Relaxed structures from a DFT study of interstitial H near the interface of amorphous Al2O3 on amorphous InGaZn4O7

They can include metastable forms and reference structures, such as a clean host or a free molecule. Learned potentials proposed many of the starting structures, and made any amorphous part.

A periodic cell (Al104Ga22HIn22O310Zn88, charge +1), relaxed in HSE06:
547
Lattice="11 11 0 -11 11 0 0 0 25.5228" pbc="T T T"
Al -7.378 12.361 0.003
Zn 3.563 15.387 0.033
Zn 3.543 4.381 0.069
O 2.171 11.328 0.062
Al 3.62 12.35 0.073
Zn 0.562 1.344 0.208
O -2.445 7.761 0.158
Zn 0.556 12.358 0.215
O -5.487 14.922 0.152
O 5.511 14.889 0.163
O -2.44 18.766 0.162
Al -0.31 4.585 0.346
Al -0.321 15.586 0.306
Zn -0.507 7.917 0.416
Zn -5.907 8.633 0.363
Zn 5.12 8.705 0.417
Zn 2.234 17.991 0.373
Zn -0.478 18.905 0.428
Zn 2.142 7.046 0.484
Ga -4.355 11.503 0.489
Ga 6.654 11.518 0.507
O -3.992 9.735 0.558
O 7.006 9.743 0.568
In -3.424 5.824 0.668
In -3.441 16.829 0.666
O -7.793 8.852 0.761
O 3.221 8.863 0.811
O 2.984 5.627 1.418
O -4.985 7.201 1.413
O 6.009 7.214 1.414
Zn -2.385 13.292 1.419
Zn 8.624 13.303 1.428
O 2.997 16.615 1.414
O -7.049 12.882 1.663
O 3.967 12.885 1.715
O -0.564 1.559 1.834
O -0.572 12.559 1.836
O -3.227 3.994 2.063
O -0.129 4.482 2.127
O 0.882 7.613 2.094
In -3.254 8.457 2.102
In 7.761 8.453 2.109
O -4.137 12.366 2.095
O 6.877 12.376 2.11
O -3.233 14.979 2.053
O -0.126 15.47 2.085
O 0.874 18.601 2.086
In -5.282 14.202 2.257
In 5.721 14.21 2.276
Zn 4.46 6.532 2.375
Zn 4.459 17.527 2.375
O -2.324 6.599 2.544
O -2.358 17.576 2.528
Zn 1.366 5.685 2.606
Zn -8.628 8.918 2.61
Zn 1.361 16.694 2.56
Zn 2.381 8.932 2.673
Zn -0.268 10.906 2.825
Zn 10.743 10.895 2.814
O -1.462 9.37 2.931
O -1.456 20.361 2.943
O -9.308 10.703 2.975
Ga -7.944 11.972 3.026
O 1.682 10.703 3.056
Ga 3.054 11.976 3.067
Zn 0.335 2.788 3.169
Zn 0.335 13.805 3.156
O 4.872 4.882 3.297
O 4.869 15.886 3.313
Zn -0.517 7.705 3.542
Zn -0.488 18.712 3.547
In -2.056 4.835 3.643
O -7.207 7.92 3.612
O 3.803 7.912 3.634
O -4.049 9.582 3.623
O 6.959 9.585 3.622
In -2.067 15.829 3.633
O 2.188 2.459 3.783
O -6.597 11.029 3.825
O 4.405 11.022 3.844
Zn -4.694 11.648 3.847
O 2.177 13.465 3.801
Zn 6.308 11.653 3.86
Zn -5.717 8.946 4.439
Zn 5.303 8.936 4.45
O -5.459 13.552 4.356
O 5.554 13.552 4.365
O 1.954 16.472 4.438
O 1.97 5.46 4.459
In 3.452 3.853 4.638
Ga -2.371 10.006 4.581
Ga 8.638 10.01 4.586
In 3.433 14.873 4.644
O -0.792 3.393 4.693
O -0.791 14.411 4.677
Zn -5.25 5.724 4.843
O -0.739 11.153 4.797
O 10.27 11.161 4.786
Zn -5.244 16.72 4.83
O 0.923 8.371 4.858
O 0.919 19.383 4.87
O -1.022 6.291 5.018
O -1.039 17.308 5.008
Zn 2.611 7.312 5.093
Zn 2.606 18.324 5.074
O -3.42 5.033 5.281
Zn -10.043 10.309 5.319
Zn 0.976 10.308 5.285
O -3.42 16.021 5.278
O -3.341 11.417 5.35
O 7.67 11.422 5.354
O -4.664 7.377 5.564
O 6.344 7.37 5.558
In 0.392 4.824 5.746
O -2.072 8.608 5.738
Zn -6.745 11.486 5.71
Zn 4.262 11.472 5.732
In 0.386 15.836 5.732
O -2.077 19.624 5.762
Ga -2.89 6.864 5.907
Zn -1.591 12.53 5.948
Zn 9.416 12.553 5.933
Ga -2.882 17.864 5.902
O 4.646 4.646 6.085
O 4.64 15.644 6.092
O -5.933 9.749 6.195
O 5.091 9.745 6.201
O -8.588 11.24 6.212
O 2.413 11.234 6.219
In -4.553 14.223 6.184
In 6.444 14.223 6.189
In -0.27 7.916 6.593
In -0.274 18.922 6.603
O 1.816 3.591 6.684
O 1.807 14.597 6.677
O 3.242 18.734 6.847
O 3.245 7.738 6.859
Zn -4.384 10.811 6.909
Zn 6.635 10.81 6.917
Zn 1.526 1.672 7.05
O -5.634 12.465 7.014
O 5.375 12.46 7.026
Zn 1.523 12.674 7.04
O -2.815 13.455 7.145
O 8.186 13.46 7.146
Zn -5.671 8.142 7.238
Zn 5.331 8.142 7.244
O 0.566 6.158 7.427
O 0.721 9.493 7.434
Zn -8.208 9.597 7.441
O 0.561 17.159 7.42
O 0.724 20.503 7.432
Zn 2.774 9.595 7.457
O -0.297 1.479 7.596
O -0.296 12.475 7.599
O -2.254 6.925 7.72
O -2.253 17.919 7.72
Zn 4.689 5.122 7.974
Zn 4.688 16.122 7.98
Zn 2.331 6.789 8.245
O -4.742 15.046 8.191
O 6.258 15.047 8.195
Zn 2.331 17.789 8.235
O -4.241 9.644 8.44
Ga 1.977 3.843 8.539
O -5.393 6.761 8.539
O 5.607 6.76 8.54
O 6.766 9.647 8.451
Ga 1.973 14.843 8.534
Zn -1.297 2.863 8.551
Zn 0.042 10.832 8.646
Zn -6.759 12.19 8.578
Zn 4.239 12.188 8.584
Zn -1.292 13.862 8.553
Zn 0.039 21.837 8.648
Zn -3.687 5.632 8.842
Zn -4 13.375 8.808
Zn 6.996 13.371 8.808
Zn -3.688 16.631 8.84
O -7.159 10.308 8.927
O 3.839 10.306 8.931
O -8.435 13.128 8.906
O 2.562 13.13 8.903
Zn -0.743 5.723 8.97
Zn -0.747 16.72 8.966
O 3.125 5.128 9.123
In -2.675 8.521 9.139
In 8.332 8.517 9.141
O 3.118 16.13 9.122
O -2.206 4.473 9.346
O -2.209 15.47 9.346
O 0.403 4.014 9.432
O 0.4 15.015 9.43
O -1.49 10.126 9.695
O 9.51 10.128 9.698
O 2.346 18.754 9.846
O 2.353 7.751 9.858
O -5.309 12.407 9.934
O 5.688 12.406 9.938
Zn -5.297 10.244 10.091
Zn 5.707 10.244 10.097
O -2.433 13.044 10.082
O 8.565 13.045 10.082
O -0.538 7.126 10.281
O -9.824 10.966 10.252
O 1.176 10.962 10.252
O -0.544 18.129 10.272
O -3.454 7.095 10.413
Zn -5.465 7.279 10.403
Zn 5.536 7.279 10.403
O -3.454 18.093 10.413
In -8.148 9.615 10.691
In 2.855 9.615 10.699
Ga -2.428 11.372 10.823
Ga 8.571 11.374 10.826
In -8.852 12.69 10.983
In 2.146 12.69 10.982
Ga -2.571 3.68 11.113
Ga 1.1 7.265 11.076
Ga -2.571 14.679 11.114
Ga 1.096 18.265 11.066
Zn 3.482 5.101 11.238
O -6.237 8.843 11.241
O 4.768 8.844 11.245
Zn 3.475 16.103 11.24
Zn 0.412 4.401 11.397
Zn -0.21 9.967 11.402
O -3.815 10.38 11.364
O 7.184 10.386 11.375
Ga -5.59 13.468 11.398
Ga 5.408 13.471 11.4
O -4.388 14.889 11.364
O 6.611 14.891 11.363
Zn 0.411 15.401 11.396
Zn -0.209 20.972 11.401
O -7.29 14.179 11.508
O 3.708 14.18 11.509
Zn -2.009 6.959 11.732
Zn -2.011 17.957 11.731
O -7.519 11.314 11.823
O 3.479 11.317 11.827
O -1.398 15.935 11.849
O -1.397 4.933 11.85
O -6.05 6.144 11.947
O 4.955 6.141 11.948
O 1.203 19.814 12.046
O 1.718 5.769 12.057
O 1.205 8.815 12.054
O 1.712 16.773 12.054
O 0.734 2.654 12.161
O -1.203 11.424 12.172
O 9.798 11.426 12.174
O 0.732 13.654 12.16
O -1.587 8.652 12.659
O -1.591 19.649 12.657
Zn -4.526 5.299 12.781
Zn -4.524 16.295 12.785
O -2.533 2.636 12.897
O -2.532 13.633 12.896
Zn 4.739 7.848 12.982
Zn -6.268 7.852 12.98
Zn -3.249 9.584 13.028
Zn 7.752 9.583 13.033
Ga -0.807 1.972 13.126
O -5.368 12.628 13.137
O 5.632 12.631 13.138
Ga -0.806 12.969 13.125
Al -6.884 11.534 13.422
Al 4.117 11.538 13.426
O -2.999 6.238 13.617
O -2.999 17.236 13.624
Zn 0.029 8.582 13.702
Zn 0.028 19.579 13.694
Zn -1.332 5.287 13.802
Zn -1.33 16.287 13.802
O 3.014 7.536 13.882
O 3.012 18.537 13.888
Al 2.02 6.071 14.03
Al 2.011 17.076 14.038
Zn 1.57 2.694 14.147
O -4.659 8.33 14.104
O 6.338 8.318 14.12
Ga -3.878 13.412 14.118
Ga 7.116 13.422 14.115
Zn -6.684 14.249 14.075
Zn 4.307 14.259 14.076
O 2.738 4.431 14.236
O 0.239 6.671 14.244
Zn 1.566 13.696 14.156
O 2.728 15.436 14.239
O 0.23 17.673 14.244
O -6.773 9.989 14.343
O 4.229 9.99 14.342
O -7.812 12.663 14.291
O 3.188 12.666 14.296
O -4.808 15.059 14.344
O 6.186 15.067 14.341
O 0.192 1.257 14.434
O -0.448 3.745 14.396
O 0.193 12.252 14.433
O -0.451 14.744 14.399
O -3.787 10.638 14.616
O 7.213 10.624 14.624
O 1.241 20.631 14.843
Al 2.859 8.924 14.942
O 1.244 9.636 14.853
Al -3.439 7.315 14.973
Al -8.143 8.924 14.95
Al -3.43 18.313 14.982
Al -5.21 9.76 15.252
Al 5.787 9.754 15.26
Al -10.628 11.003 15.561
Al 0.37 11.008 15.572
O -3.198 12.883 15.776
O 7.793 12.881 15.77
O -1.981 7.833 15.854
O -1.969 18.839 15.857
O 4.362 5.682 16.011
O 1.846 6.006 15.998
O -1.284 10.425 15.973
O 9.719 10.431 15.972
Al -2.875 11.176 15.988
Al 8.125 11.174 15.989
O 4.344 16.691 16.017
O 1.827 17.011 16.003
Al -0.23 3.777 16.111
Al 2.976 4.425 16.144
Al 0.213 6.7 16.062
Al -0.237 14.791 16.114
Al -5.097 15.763 16.058
Al 5.893 15.776 16.055
Al 0.196 17.712 16.066
O -4.195 6.374 16.23
O -6.405 14.238 16.165
O 4.592 14.248 16.16
Al 2.965 15.439 16.151
O 1.501 3.255 16.265
O 1.494 14.267 16.269
O -4.158 17.361 16.254
O -0.885 5.423 16.593
O -7.819 8.416 16.595
O 3.185 8.403 16.582
O -5.673 11.164 16.562
O 5.325 11.157 16.564
O -0.905 16.432 16.593
O -4.657 8.896 16.701
O 6.335 8.886 16.713
O -3.6 4.161 16.974
Al -1.271 8.96 16.967
O -3.607 15.149 16.983
Al -1.265 19.97 16.972
O 0.328 8.186 17.059
O -10.075 11.529 17.062
O 0.901 11.551 17.076
Al -6.153 12.781 17.12
Al 4.842 12.783 17.1
O 0.332 19.192 17.075
O -1.151 2.882 17.243
O -1.147 13.887 17.247
Al 3.505 6.487 17.384
Al 3.503 17.492 17.407
Al 1.626 1.992 17.526
Al -2.447 5.371 17.536
Al 1.619 13.011 17.534
Al -3.025 13.539 17.524
Al 7.962 13.54 17.511
Al -2.479 16.389 17.527
O -3.274 11.001 17.732
O 7.731 10.985 17.731
Al -4.585 7.451 17.789
Al 6.408 7.454 17.806
Al 1.92 8.639 17.814
Al 1.924 19.654 17.833
O 3.072 4.717 17.932
O 3.289 12.542 17.938
O 3.071 15.725 17.939
Al -4.93 10.235 17.973
Al 6.074 10.234 17.979
O -7.707 12.541 17.959
O -4.824 13.337 18.217
O 6.17 13.334 18.194
O -5.984 6.563 18.442
O 5.008 6.559 18.44
O -3.219 6.598 18.56
O 2.414 7.179 18.601
O -3.233 17.605 18.59
O 2.418 18.197 18.629
O -1.514 9.44 18.67
O -1.511 20.429 18.674
O -8.781 10.033 18.846
O 2.238 10.03 18.805
O 1.088 2.929 18.922
O 1.095 13.941 18.936
Al -0.816 3.068 19.09
O -1.828 4.583 19.098
O -5.008 8.818 19.081
O 5.97 8.814 19.097
O -2.182 12.88 19.085
O 8.781 12.89 19.072
Al -0.799 14.088 19.091
O -1.85 15.574 19.088
Al -2.083 11.123 19.218
Al 8.933 11.131 19.234
Al 3.339 11.34 19.228
O -5.907 11.128 19.327
O 5.092 11.127 19.328
Al -7.667 11.332 19.253
Al 2.476 4.151 19.459
Al 2.512 15.184 19.491
Al -5.261 14.112 19.716
Al 5.753 14.098 19.703
O -4.548 4.694 20.049
O 1.122 5.279 20.059
Al -2.827 5.632 20.142
Al -5.814 5.929 20.078
Al 5.172 5.94 20.079
O 0.721 8.388 20.066
Al -1.001 8.523 20.071
O -7.057 14.137 20.119
O 3.957 14.104 20.108
O -4.563 15.709 20.069
O 1.14 16.297 20.069
Al -2.812 16.632 20.148
Al -0.981 19.505 20.062
O 0.742 19.415 20.162
Al 2.003 6.932 20.29
O -0.271 11.213 20.322
O 10.675 11.252 20.259
Al 2.032 17.961 20.335
Al 1.227 10.101 20.372
Al -9.817 10.151 20.425
O -1.703 7.03 20.474
O -1.64 17.989 20.465
O 3.544 5.626 20.644
Al -5.946 8.636 20.569
Al 5.004 8.666 20.571
O -3.227 10.794 20.566
O 7.758 10.801 20.562
O 3.571 16.562 20.644
O -8.547 11.422 20.791
O 2.471 11.381 20.776
O -0.49 3.019 20.928
O 3.266 8.384 20.936
Al -4.884 11.338 20.855
Al 6.109 11.341 20.855
O -0.479 14.047 20.938
O -7.671 8.321 20.979
O -5.087 13.068 21.136
O 5.939 13.07 21.13
O -5.139 7.148 21.19
O 5.773 7.171 21.232
Al 0.526 4.357 21.408
Al 0.561 15.38 21.42
Al -0.266 12.45 21.643
O -1.469 20.188 21.64
Al -0.257 1.423 21.66
O -1.416 9.211 21.676
O -5.691 9.984 21.656
O 5.293 9.992 21.671
Al -6.714 13.629 21.842
Al 4.311 13.635 21.833
O 2.145 3.785 22.023
O -2.611 5.534 22.019
O 2.152 14.739 22.046
O -2.658 16.582 22.027
O 1.776 6.699 22.113
O 1.843 17.63 22.139
Al -1.973 7.272 22.202
Al -2.573 10.497 22.238
Al 8.418 10.484 22.225
Al -1.952 18.315 22.182
O 1.163 9.753 22.331
Al 3.206 5.311 22.436
O -10.053 10.095 22.366
O -1.765 12.148 22.522
O 9.237 12.129 22.521
Al 3.281 16.326 22.508
Al 2.605 8.345 22.607
Al -8.649 11.328 22.583
Al 2.411 11.32 22.552
Al -8.006 8.058 22.746
O 3.996 12.164 22.747
O -7.035 12.158 22.769
O -6.31 15.115 22.789
O 4.715 15.077 22.821
O 1.068 1.635 22.914
O 1.065 12.502 22.904
O -0.239 15.842 22.944
O -0.215 4.798 22.97
O -3.36 7.946 22.993
O 7.653 7.979 22.989
O -4.151 11.326 22.988
O 6.847 11.315 23.009
O 4.151 6.892 23.149
Al -5.017 7.211 23.078
Al 6.017 7.278 23.062
O -6.779 6.811 23.164
O -0.568 7.462 23.292
Al -2.056 15.604 23.326
O -0.554 18.505 23.272
Al -2.052 4.578 23.352
Al -0.378 9.264 23.356
Al -5.926 10.559 23.377
Al 5.089 10.577 23.396
O -3.465 14.405 23.388
O 7.554 14.374 23.407
Al -0.369 20.316 23.376
O -7.732 9.843 23.469
O 3.27 9.915 23.531
Al -3.11 12.681 23.539
Al 7.909 12.656 23.552
Al 0.824 17.362 23.649
Al 0.83 6.338 23.669
Al 1.631 3.267 23.752
Al 1.654 14.252 23.763
O -2.016 9.944 23.897
O 8.983 9.959 23.895
Al -4.981 15.248 23.983
Al 6.043 15.218 24.007
O 2.295 5.125 24.051
H 3.846 6.89 24.061
O -5.238 8.862 24.08
O 5.752 8.858 24.096
O 2.275 16.072 24.079
O -4.44 5.875 24.203
O 2.001 7.857 24.25
O -4.537 16.927 24.192
O 1.949 18.866 24.21
Al -3.301 8.896 24.543
Al 7.718 8.908 24.556
O -7.979 13.759 24.73
O 3.002 13.714 24.765
O 0.325 9.525 25.045
Al -8.871 9.575 24.988
O 0.363 14.154 25.043
O 0.413 3.176 25.105
O -1.919 4.739 25.13
Al 2.146 9.597 25.051
O -5.949 11.417 25.065
O 5.049 11.419 25.095
O -1.942 15.766 25.104
O 0.311 20.532 25.084
O -2.991 12.49 25.26
O 8.029 12.479 25.275
O 0.344 6.154 25.427
O -8.822 11.338 25.44
O 0.346 17.151 25.409
